Relaxed structures from a DFT study of these cases:
- an O vacancy near the interface of amorphous Al2O3 on amorphous InGa3Zn2O8
- an O vacancy with added H near the interface of amorphous Al2O3 on amorphous InGa3Zn2O8

They can include metastable forms and reference structures, such as a clean host or a free molecule. Learned potentials proposed many of the starting structures, and made any amorphous part.

A periodic cell (Al52Ga30HIn10O157Zn20, charge +3), relaxed in r2SCAN:
270
Lattice="11 0 0 0 11 0 0 0 25.3497" pbc="T T T"
Ga 8.378 3.888 0.222
O 7.869 9.398 0.234
O 0.295 9.915 0.3
In 2.533 3.899 0.436
Zn 7.515 0.336 0.705
Zn 3.632 0.678 0.673
O 5.627 7.194 0.748
Ga 9.589 9.109 0.924
Ga 5.556 5.23 0.952
Ga 3.451 7.328 0.996
O 5.797 3.195 1.207
O 8.953 5.445 1.184
O 3.698 5.461 1.187
In 10.984 6.195 1.246
O 1.528 7.722 1.211
O 8.986 2.819 1.629
O 3.002 2.287 1.683
Zn 10.921 2.888 1.678
O 0.396 1.011 1.754
O 3.288 10.143 1.768
Zn 1.455 9.666 1.909
O 6.245 0.349 2.201
O 8.964 10.553 2.173
O 0.784 4.468 2.332
O 9.848 7.807 2.322
Ga 5.996 2.097 2.619
Zn 8.295 6.45 2.729
O 6.002 5.481 2.804
O 3.928 7.825 2.776
Ga 10.318 0.381 3.096
O 7.231 7.998 3.14
Zn 8.603 3.769 3.205
Ga 5.605 7.253 3.312
Ga 2.764 1.986 3.448
Ga 3.841 9.897 3.48
In 7.255 10.006 3.471
O 0.347 9.815 3.596
Zn 4.686 4.582 3.837
O 4.595 2.541 3.863
O 7.247 2.493 3.927
O 0.868 6.705 3.907
Ga 10.645 8.075 3.978
Ga 1.213 4.807 4.087
O 2.83 0.35 4.197
Zn 2.728 7.126 4.218
O 10.008 1.757 4.299
O 8.699 5.286 4.299
O 5.389 9.806 4.473
O 1.706 2.927 4.595
O 3.056 5.211 4.689
O 2.884 8.878 5.004
Ga 8.287 1.542 5.136
Zn 1.536 10.306 5.114
O 8.478 10.674 5.062
O 5.156 7.189 5.155
Ga 5.399 2.502 5.555
O 5.827 4.288 5.607
O 9.995 8.019 5.68
Zn 10.711 2.851 5.794
O 0.47 4.666 5.841
Ga 4.521 8.77 5.941
In 7.74 5.022 6.145
O 6.626 1.283 6.181
O 8.755 2.873 6.443
Zn 4.708 5.839 6.394
In 2.378 3.836 6.526
Zn 10.664 6.288 6.564
O 0.501 10.278 6.711
O 3.981 2.394 6.761
In 9.033 9.564 6.754
O 4.394 10.379 6.979
Ga 6.163 10.801 7.159
O 7.002 9.191 7.286
O 0.877 2.4 7.471
O 9.098 5.721 7.497
O 1.228 6.99 7.508
Zn 1.565 0.579 7.613
O 6.239 5.948 7.666
O 4.116 7.95 7.733
O 3.586 5.023 7.773
Ga 0.757 8.695 7.75
O 8.748 0.251 8.329
In 7.914 2.196 8.275
Ga 4.354 1.843 8.468
O 10.03 8.834 8.512
Ga 3.736 9.661 8.631
O 6.035 1.037 8.666
Zn 2.769 6.63 8.711
In 6.082 7.736 8.754
O 3.044 0.662 8.884
Ga 5.327 4.757 8.91
O 1.932 9.426 8.918
O 7.012 3.89 9.063
Ga 0.265 2.647 9.223
Zn 8.68 4.984 9.187
O 9.499 3.053 9.592
O 4.437 3.194 9.712
O 5.233 9.456 9.729
O 1.473 3.913 9.848
Ga 9.405 7.851 9.927
Ga 9.553 10.838 9.932
O 0.123 0.879 9.952
O 4.73 6.202 9.973
O 7.645 7.451 10.074
Zn 6.344 10.856 10.191
Zn 1.771 10.936 10.304
O 9.824 6.121 10.44
O 1.9 6.87 10.614
Ga 2.968 3.354 10.809
O 9.854 9.373 11.049
O 7.97 0.543 11.058
In 0.589 5.38 11.236
O 2.844 9.76 11.328
O 2.493 1.718 11.534
In 9.17 2.606 11.719
Zn 7.914 6.166 11.658
H 5.271 1.731 11.77
Ga 4.429 6.201 11.788
Ga 2.099 8.216 11.871
O 5.361 0.814 12.078
O 10.993 3.54 12.117
O 3.552 4.527 12.123
O 8.079 4.308 12.191
O 6.107 6.627 12.434
Zn 3.524 0.113 12.47
Ga 7.128 0.517 12.778
Ga 1.065 1.591 12.764
O 10.284 1.095 12.861
O 3.5 7.452 12.855
O 8.556 7.749 12.946
Ga 9.864 9.075 12.908
O 0.607 8.344 13.087
O 0.49 5.696 13.381
O 1.903 0.086 13.519
Ga 6.814 7.947 13.497
O 7.941 1.907 13.608
O 6.859 9.94 13.698
Zn 4.059 3.835 13.861
Al 7.754 3.997 13.911
Al 0.106 4.067 13.916
O 1.386 2.818 14.053
O 5.963 3.982 14.116
Al 0.563 7.111 14.388
O 9.637 10.064 14.486
O 9.468 3.752 14.587
Al 3.712 7.512 14.647
Ga 9.554 1.069 14.664
O 7.64 5.661 14.82
O 4.036 5.723 14.885
O 5.736 7.498 14.987
O 3.417 9.305 15.033
Al 5.834 5.522 15.102
Al 2.071 10.534 15.143
O 2.039 6.964 15.303
Al 7.352 10.058 15.433
O 10.239 7.389 15.516
O 3.183 3.552 15.629
Al 2.389 5.256 15.729
Al 1.532 2.548 15.834
O 0.751 4.386 15.813
O 8.196 0.471 15.971
O 2.414 1.012 16.04
O 10.654 1.929 16.002
Al 8.63 6.638 15.983
O 8.136 8.546 16.005
O 0.763 9.736 16.036
Al 10.053 9.11 16.075
O 5.87 9.792 16.334
Al 9.84 3.602 16.424
Al 4.197 9.481 16.62
O 5.707 4.601 16.741
Al 6.308 8.083 16.888
O 8.068 2.984 16.963
O 9.146 5.205 16.956
Al 4.189 3.821 17.065
O 4.392 7.78 17.146
O 7.164 6.543 17.209
Al 7.386 4.605 17.396
Al 7.964 1.322 17.519
O 2.889 5.231 17.529
O 3.065 10.269 17.6
O 4.354 2.309 17.846
O 1.677 2.649 17.753
Al 1.325 9.682 17.761
Al 2.824 1.106 17.923
O 10.334 9.181 18.055
O 10.445 3.506 18.22
Al 3.115 7.032 18.152
O 1.622 7.99 18.157
O 6.538 0.662 18.312
Al 1.291 4.324 18.425
O 1.045 0.271 18.541
O 9.422 0.877 18.481
Al 0.008 1.822 18.511
O 0.334 5.776 18.523
O 6.929 8.627 18.494
Al 9.623 5.119 18.94
Al 10.977 7.475 18.932
Al 7.485 6.978 19.015
O 7.694 4.872 19.124
O 9.229 6.959 19.075
Al 5.251 1.649 19.276
Al 9.563 10.301 19.337
Al 6.473 10.144 19.43
O 3.533 0.947 19.657
O 4.844 9.396 19.701
O 3.624 6.783 19.777
O 6.137 2.986 20.149
O 2.044 4.271 20.082
O 6.133 6.514 20.087
O 0.613 1.945 20.21
O 8.081 10.133 20.231
Al 1.117 0.195 20.463
Al 6.331 4.771 20.546
O 0.387 7.533 20.645
O 2.219 9.771 20.566
O 5.859 0.541 20.654
O 9.965 4.774 20.658
Al 5.071 7.88 20.677
O 10.574 10.361 20.744
Al 3.887 10.499 20.698
Al 3.088 5.529 20.872
Al 1.424 3.05 21.267
O 4.523 4.642 21.404
Al 6.726 1.885 21.51
Al 0.188 5.884 21.553
Al 1.869 8.196 21.556
O 6.4 8.63 21.644
O 3.72 8.224 21.89
Al 7.752 9.627 21.911
O 8.407 2.39 21.988
O 7.351 4.934 22.046
O 1.937 6.276 21.962
Al 9.044 4.268 22.151
O 1.141 0.454 22.251
O 2.819 2.485 22.252
O 0.512 3.997 22.404
O 4.037 10.958 22.488
Al 10.758 10.219 22.585
Al 4.26 3.433 22.678
O 9.24 9.091 22.715
O 9.908 6.083 22.76
O 7.243 0.138 22.875
O 5.754 2.504 22.862
O 0.948 8.872 23.041
Al 2.608 0.859 23.05
O 5.121 6.419 23.439
Al 8.581 1.397 23.479
Al 6.697 5.791 23.464
Al 4.312 7.93 23.504
Al 5.503 10.823 23.528
Al 9.349 7.508 23.557
O 10.084 0.506 23.876
O 9.363 3.813 23.959
Al 0.126 3.991 24.09
O 7.69 7.138 24.069
O 5.473 9.166 24.164
O 4.127 3.509 24.438
O 2.974 8.025 24.649
O 2.188 0.562 24.698
Al 5.788 2.623 24.772
O 6.714 4.592 24.835
Al 1.147 8.408 24.79
O 5.221 0.881 24.913
O 7.624 1.951 24.882
O 1 5.194 25.013
O 10.364 7.724 24.999
O 0.6 2.617 25.094
Al 6.664 8.211 25.081
Al 0.484 0.768 25.234

A periodic cell (Al52Ga30HIn10O157Zn20, charge +3), relaxed in r2SCAN:
270
Lattice="11 0 0 0 11 0 0 0 25.3497" pbc="T T T"
O 7.892 9.417 0.19
Ga 8.306 3.919 0.27
O 0.303 9.922 0.301
In 2.514 3.868 0.432
O 5.499 7.135 0.362
Zn 7.565 0.359 0.67
Zn 3.635 0.658 0.693
Ga 5.521 5.229 0.919
Ga 9.593 9.11 0.935
Ga 3.429 7.31 0.965
O 3.67 5.442 1.136
O 8.924 5.497 1.073
O 5.876 3.232 1.184
O 1.532 7.729 1.18
In 10.988 6.199 1.279
O 8.958 2.848 1.65
O 3.043 2.278 1.677
Zn 10.895 2.888 1.712
O 3.281 10.092 1.725
O 0.383 1.02 1.777
Zn 1.438 9.666 1.941
O 6.273 0.362 2.141
O 8.987 10.565 2.146
O 0.785 4.46 2.319
O 9.837 7.795 2.311
Ga 6 2.092 2.601
O 5.982 5.543 2.732
Zn 8.259 6.394 2.716
O 3.954 7.784 2.718
O 7.185 8.021 2.872
Ga 10.311 0.38 3.148
Zn 8.632 3.631 3.341
Ga 5.614 7.293 3.366
In 7.271 10.003 3.424
Ga 2.792 1.985 3.455
Ga 3.825 9.878 3.451
O 0.346 9.812 3.619
O 4.617 2.528 3.844
Zn 4.73 4.583 3.842
O 0.86 6.7 3.833
O 7.202 2.392 3.991
Ga 10.629 8.066 3.979
O 2.798 0.321 4.144
Ga 1.24 4.795 4.085
Zn 2.714 7.13 4.181
O 9.955 1.809 4.295
O 8.625 5.248 4.279
O 5.407 9.737 4.366
O 1.731 2.938 4.571
O 3.079 5.242 4.634
O 2.929 8.869 4.957
O 8.522 10.633 5.013
Ga 8.262 1.473 5.231
O 5.251 7.187 5.174
Zn 1.569 10.294 5.188
Ga 5.459 2.454 5.548
O 5.824 4.27 5.569
O 9.877 7.94 5.615
O 0.461 4.662 5.813
Zn 10.634 2.882 5.883
Ga 4.585 8.784 5.923
In 7.695 5.026 6.182
O 6.628 1.218 6.308
Zn 4.659 5.834 6.37
O 8.713 2.844 6.48
In 2.345 3.765 6.546
Zn 10.633 6.279 6.56
O 4 2.395 6.705
In 8.997 9.509 6.748
O 0.429 10.193 6.705
O 4.413 10.385 6.922
O 6.96 9.126 7.246
Ga 6.16 10.756 7.414
O 0.837 2.396 7.484
O 9.091 5.674 7.495
O 1.214 6.984 7.452
O 6.188 5.943 7.649
O 3.543 5.018 7.724
O 4.056 7.932 7.665
Ga 0.701 8.649 7.826
Zn 1.243 0.484 7.89
O 8.687 0.204 8.333
Ga 4.286 1.853 8.421
In 7.857 2.155 8.35
O 9.948 8.692 8.459
Ga 3.622 9.658 8.514
Zn 2.739 6.6 8.663
O 5.946 1.037 8.813
In 6.021 7.727 8.762
O 3.011 0.647 8.858
Ga 5.301 4.747 8.906
O 6.99 3.9 9.04
O 1.848 9.465 8.964
Zn 8.675 4.965 9.204
Ga 0.262 2.693 9.268
O 9.48 3.054 9.563
O 4.355 3.225 9.636
O 5.156 9.501 9.55
O 0.151 0.829 9.796
O 1.485 3.982 9.798
Ga 9.287 7.875 9.943
O 4.731 6.195 9.982
Ga 9.456 10.937 10.007
O 7.548 7.412 10.116
O 9.767 6.152 10.45
Zn 1.939 0.098 10.488
Zn 5.546 0.056 10.495
O 1.885 6.913 10.528
Ga 2.95 3.362 10.817
O 9.761 9.399 11.028
O 8.085 0.751 11.14
In 0.58 5.453 11.159
O 2.905 9.783 11.435
O 2.341 1.785 11.501
In 9.133 2.575 11.707
Zn 7.891 6.124 11.701
Ga 4.452 6.172 11.805
Ga 2.118 8.218 11.814
O 10.899 3.648 11.96
O 3.574 4.51 12.129
O 8.056 4.276 12.239
O 5.303 0.538 12.276
O 6.101 6.61 12.536
Ga 7.053 0.561 12.795
O 3.481 7.403 12.826
O 10.4 1.196 12.92
Ga 1.228 1.498 12.941
Ga 9.865 9.055 12.874
O 8.572 7.715 12.965
O 0.6 8.306 13.008
Zn 3.781 10.478 13.035
O 0.603 5.673 13.399
Ga 6.841 7.989 13.516
O 2.02 0.083 13.715
O 7.973 1.885 13.718
Al 0.043 4.051 13.671
Zn 4.098 3.783 13.838
O 6.93 9.919 13.791
Al 7.771 3.921 13.955
O 1.346 2.934 14.082
O 5.975 3.952 14.152
Al 0.623 7.122 14.353
O 9.71 10.062 14.447
Ga 9.601 1.048 14.644
O 9.553 3.827 14.579
Al 3.74 7.579 14.634
O 3.567 9.349 14.762
O 7.662 5.596 14.885
O 4.074 5.777 14.896
Al 5.851 5.511 15.079
O 5.817 7.518 15.062
O 2.071 7.008 15.328
Al 2.295 10.496 15.362
O 10.269 7.396 15.462
Al 7.319 10.041 15.516
O 3.22 3.588 15.633
Al 2.455 5.299 15.74
Al 1.538 2.604 15.857
O 8.265 0.4 16.024
O 10.667 1.949 16.025
Al 8.683 6.636 15.96
O 8.164 8.544 16.045
Al 10.099 9.119 15.99
O 2.447 1.111 16.089
O 0.807 9.705 16.06
O 0.864 4.397 16.164
Al 9.948 3.67 16.391
O 5.862 9.835 16.558
O 8.15 3.033 16.835
O 5.739 4.59 16.75
Al 6.333 8.007 16.846
O 9.225 5.248 16.97
Al 4.227 3.819 17.073
O 7.216 6.512 17.227
Al 7.443 4.617 17.32
O 4.452 7.723 17.294
H 6.148 0.369 17.393
O 2.984 10.248 17.38
Al 8.138 1.417 17.451
O 2.966 5.237 17.572
Al 4.457 9.452 17.624
O 1.666 2.622 17.831
Al 1.286 9.625 17.784
Al 2.777 1.133 17.926
O 4.324 2.328 17.921
O 6.546 0.887 18.122
O 10.38 9.149 18.112
O 10.431 3.511 18.243
Al 1.259 4.357 18.252
Al 3.158 6.957 18.253
O 1.692 7.971 18.275
O 9.452 0.902 18.514
Al 0.041 1.845 18.514
O 6.89 8.537 18.54
O 1.047 0.246 18.552
O 0.341 5.805 18.562
Al 9.65 5.106 18.936
Al 7.495 6.907 19.013
Al 10.968 7.474 18.986
O 7.726 4.774 19.084
O 9.222 6.934 19.145
Al 5.198 1.627 19.335
Al 9.597 10.309 19.333
O 4.712 9.53 19.374
O 3.496 0.878 19.668
Al 6.454 9.786 19.763
O 3.706 6.734 19.903
O 1.991 4.273 20.042
O 6.221 6.39 20.146
O 0.574 1.92 20.238
O 6.186 2.866 20.204
O 8.132 10.138 20.232
Al 1.099 0.192 20.457
O 5.899 0.433 20.538
Al 6.426 4.631 20.501
O 2.142 9.727 20.517
O 9.981 4.776 20.667
O 0.347 7.508 20.714
Al 3.813 10.365 20.714
O 10.562 10.363 20.773
Al 3.062 5.426 20.874
Al 5.114 7.466 21.05
Al 1.403 3.057 21.224
O 6.372 8.79 21.322
O 4.517 4.547 21.388
Al 6.804 1.704 21.553
Al 0.208 5.855 21.577
Al 1.834 8.196 21.556
O 3.73 8.453 21.846
Al 7.794 9.683 21.934
O 8.459 2.396 21.953
O 7.373 4.883 22.04
O 1.983 6.289 21.972
Al 9.062 4.256 22.112
O 2.783 2.474 22.23
O 1.15 0.421 22.25
O 0.535 4.005 22.41
O 4.033 0.006 22.455
Al 4.268 3.334 22.638
Al 10.758 10.243 22.602
O 9.237 9.093 22.742
O 7.171 0.161 22.767
O 5.747 2.39 22.845
O 9.915 6.005 22.826
O 5.242 6.705 22.797
Al 2.593 0.866 23.045
O 0.932 8.873 23.047
Al 6.674 5.832 23.362
Al 4.297 8.066 23.491
Al 5.5 10.934 23.496
Al 8.841 1.781 23.582
Al 9.368 7.489 23.558
O 10.127 0.583 23.909
O 9.378 3.631 23.95
O 7.657 7.187 23.956
Al 0.143 4.011 24.097
O 5.533 9.234 24.052
O 4.142 3.525 24.395
O 2.965 8.007 24.599
O 2.2 0.575 24.699
O 6.655 4.651 24.738
Al 5.785 2.625 24.753
Al 1.131 8.414 24.794
O 5.21 0.901 24.932
O 7.619 1.994 24.868
O 0.991 5.219 25.014
O 10.358 7.73 24.998
Al 6.683 8.264 25.027
O 0.63 2.64 25.113
Al 0.51 0.775 25.273

A periodic cell (Al52Ga30HIn10O157Zn20, charge +1), relaxed in r2SCAN:
270
Lattice="11 0 0 0 11 0 0 0 25.3497" pbc="T T T"
Ga 8.364 3.9 0.224
O 7.874 9.39 0.219
O 0.287 9.917 0.278
In 2.522 3.906 0.426
Zn 7.573 0.345 0.705
Zn 3.621 0.679 0.671
O 5.619 7.201 0.734
Ga 9.59 9.1 0.921
Ga 5.548 5.243 0.953
Ga 3.43 7.342 1.008
O 5.801 3.199 1.201
O 3.689 5.472 1.16
O 8.949 5.457 1.154
In 10.979 6.196 1.245
O 1.511 7.734 1.202
O 8.971 2.813 1.613
O 2.999 2.293 1.664
Zn 10.918 2.876 1.685
O 3.298 10.108 1.72
O 0.37 0.997 1.758
Zn 1.446 9.716 1.895
O 8.982 10.56 2.135
O 6.272 0.353 2.168
O 0.779 4.466 2.319
O 9.856 7.799 2.316
Ga 6.027 2.094 2.609
O 6.005 5.504 2.797
Zn 8.295 6.401 2.754
O 3.924 7.82 2.781
Ga 10.291 0.386 3.142
O 7.255 7.993 3.114
Zn 8.673 3.666 3.271
Ga 5.616 7.281 3.324
Ga 2.809 2.002 3.439
Ga 3.846 9.862 3.443
In 7.279 10.011 3.457
O 0.369 9.834 3.588
O 4.634 2.537 3.852
Zn 4.751 4.572 3.878
O 0.93 6.714 3.882
Ga 10.697 8.077 3.946
O 7.253 2.444 3.958
O 2.852 0.339 4.124
Ga 1.252 4.808 4.069
O 9.992 1.849 4.274
O 8.715 5.233 4.296
Zn 2.779 7.134 4.311
O 5.41 9.779 4.398
O 1.74 2.937 4.566
O 3.094 5.206 4.669
O 8.628 10.676 4.94
O 2.937 8.909 5.032
Zn 1.586 10.339 5.114
Ga 8.303 1.516 5.215
O 5.152 7.218 5.157
Ga 5.489 2.449 5.541
O 5.881 4.263 5.61
O 10.024 8 5.625
Zn 10.704 2.887 5.838
O 0.511 4.68 5.819
Ga 4.605 8.847 5.96
O 6.654 1.168 6.159
In 7.79 4.987 6.184
Zn 4.774 5.85 6.392
O 8.758 2.863 6.504
In 2.434 3.838 6.504
Zn 10.738 6.32 6.543
O 4.039 2.412 6.712
In 9.103 9.559 6.685
O 0.533 10.28 6.677
O 4.516 10.437 6.993
O 7.069 9.149 7.202
O 0.944 2.418 7.425
O 1.323 7.027 7.45
Ga 6.294 10.795 7.382
O 9.167 5.769 7.457
O 6.29 5.995 7.645
Zn 1.53 0.554 7.72
O 3.625 5.061 7.734
Ga 0.842 8.72 7.739
O 4.184 8.024 7.772
O 8.835 0.229 8.094
Ga 4.426 1.888 8.419
In 8.013 2.185 8.463
O 10.107 8.825 8.463
O 6.104 1.136 8.722
Zn 2.858 6.672 8.691
In 6.142 7.811 8.749
Ga 3.837 9.759 8.665
O 3.118 0.731 8.893
Ga 5.423 4.81 8.911
O 2.003 9.525 8.871
O 7.111 3.972 9.064
Ga 0.344 2.687 9.179
Zn 8.794 5.043 9.161
O 9.636 3.193 9.546
O 4.495 3.264 9.637
O 5.452 9.676 9.623
O 0.214 0.858 9.757
O 1.556 3.93 9.816
Ga 9.565 10.902 9.798
Ga 9.468 7.876 9.879
O 4.796 6.251 9.959
O 7.723 7.388 9.997
Zn 1.866 0.005 10.349
O 9.95 6.173 10.402
Zn 6.274 0.228 10.554
O 8.202 0.976 10.59
O 2.001 6.901 10.573
Ga 3.054 3.331 10.754
O 9.753 9.424 10.989
In 0.688 5.375 11.182
O 2.943 9.78 11.311
O 2.473 1.74 11.499
Zn 7.92 6.168 11.55
In 9.121 2.567 11.679
Ga 4.447 6.212 11.772
Ga 2.184 8.238 11.848
O 10.981 3.547 12.126
O 3.516 4.574 12.052
O 8.081 4.356 12.153
O 5.47 0.633 12.27
O 6.136 6.551 12.403
Zn 3.639 0.152 12.495
Ga 1.077 1.62 12.766
Ga 9.842 9.004 12.817
O 10.292 1.14 12.866
O 3.543 7.436 12.886
O 8.635 7.569 12.968
O 0.644 8.34 12.993
H 6.258 10.141 13.008
O 0.732 5.7 13.298
O 1.935 0.109 13.48
Ga 6.875 7.748 13.555
O 6.805 9.627 13.646
O 7.976 2.255 13.749
Zn 3.564 3.783 13.787
Ga 6.181 1.44 13.89
Al 0.247 4.131 13.879
Al 8.053 4.085 13.874
O 1.571 2.9 14.001
Al 0.682 7.115 14.305
O 9.673 10.002 14.348
O 5.156 2.867 14.417
Ga 9.538 0.97 14.601
O 9.638 4.145 14.605
Al 3.751 7.484 14.696
O 7.428 5.511 14.804
O 4.147 5.673 14.993
O 3.406 9.305 15.018
O 5.743 7.544 15.056
Al 2.037 10.512 15.109
Al 6.838 10.597 15.227
O 2.099 6.928 15.287
O 10.315 7.324 15.383
Al 5.799 5.78 15.683
O 10.642 1.997 15.817
O 3.108 3.577 15.798
Al 8.734 6.525 15.771
Al 1.525 2.586 15.863
O 0.776 4.38 15.854
Al 2.491 5.272 15.922
Al 9.931 9.07 15.935
O 8.323 0.242 16.001
O 2.342 1.01 16.002
O 8.194 8.283 15.971
O 0.678 9.735 15.995
Al 4.71 2.977 16.17
Al 9.94 3.659 16.391
O 5.826 9.8 16.397
Al 4.142 9.402 16.643
O 5.807 4.249 16.667
Al 6.552 8.195 16.774
O 8.172 2.885 16.895
O 9.056 5.213 16.936
O 4.239 7.717 17.09
O 6.827 6.421 17.152
Al 7.415 4.432 17.392
Al 8.103 1.233 17.483
O 4.483 1.907 17.516
O 2.975 10.228 17.554
O 2.638 5.43 17.657
Al 1.206 9.683 17.724
O 1.646 2.621 17.797
Al 2.812 1.056 17.861
O 10.266 9.169 18.065
O 10.422 3.513 18.206
Al 2.998 7.087 18.193
O 1.508 8.033 18.221
O 6.673 0.616 18.3
Al 1.32 4.401 18.406
O 9.494 0.885 18.513
O 6.96 8.581 18.457
O 1.025 0.258 18.569
Al 0.054 1.86 18.572
O 0.222 5.778 18.588
Al 9.578 5.107 18.98
Al 7.372 6.886 18.951
Al 10.874 7.487 18.953
Al 5.283 1.586 19.134
O 7.647 4.822 19.098
O 9.114 6.923 19.088
Al 9.572 10.293 19.34
Al 6.499 10.091 19.397
O 3.557 0.989 19.582
O 4.841 9.39 19.65
O 3.561 6.861 19.821
O 6.078 2.949 20.081
O 1.999 4.294 20.104
O 6.06 6.475 20.072
O 8.085 10.118 20.228
O 0.605 1.933 20.268
Al 1.106 0.178 20.478
Al 6.247 4.736 20.522
O 5.83 0.505 20.591
O 2.25 9.802 20.587
O 9.913 4.737 20.688
O 0.326 7.534 20.671
Al 5.017 7.877 20.655
Al 3.925 10.55 20.651
O 10.569 10.339 20.76
Al 3.056 5.546 20.86
Al 1.421 3.067 21.275
O 4.483 4.629 21.387
Al 6.673 1.861 21.458
Al 1.859 8.2 21.543
Al 0.163 5.872 21.56
O 6.381 8.613 21.597
O 3.708 8.239 21.908
Al 7.732 9.602 21.895
O 8.354 2.376 21.958
O 7.289 4.914 22.024
O 1.913 6.292 21.966
Al 8.976 4.248 22.148
O 1.119 0.431 22.275
O 2.801 2.466 22.251
O 0.529 4.018 22.417
O 4.041 10.975 22.465
Al 10.739 10.205 22.593
Al 4.236 3.421 22.665
O 9.215 9.082 22.719
O 7.212 0.124 22.845
O 5.73 2.494 22.828
O 9.876 6.066 22.77
Al 2.596 0.84 23.046
O 0.933 8.863 23.04
Al 6.666 5.787 23.447
O 5.09 6.405 23.432
Al 8.543 1.388 23.451
Al 4.298 7.925 23.507
Al 5.487 10.822 23.524
Al 9.331 7.5 23.556
O 10.045 0.504 23.869
O 9.333 3.788 23.94
O 7.663 7.133 24.048
Al 0.097 3.991 24.086
O 5.47 9.162 24.149
O 4.118 3.51 24.424
O 2.172 0.57 24.699
O 2.966 8.03 24.652
Al 5.774 2.622 24.762
O 6.7 4.592 24.822
Al 1.14 8.407 24.785
O 5.19 0.89 24.892
O 7.599 1.942 24.859
O 0.981 5.19 25.008
O 10.353 7.721 24.991
O 0.57 2.616 25.09
Al 6.66 8.214 25.077
Al 0.462 0.77 25.229
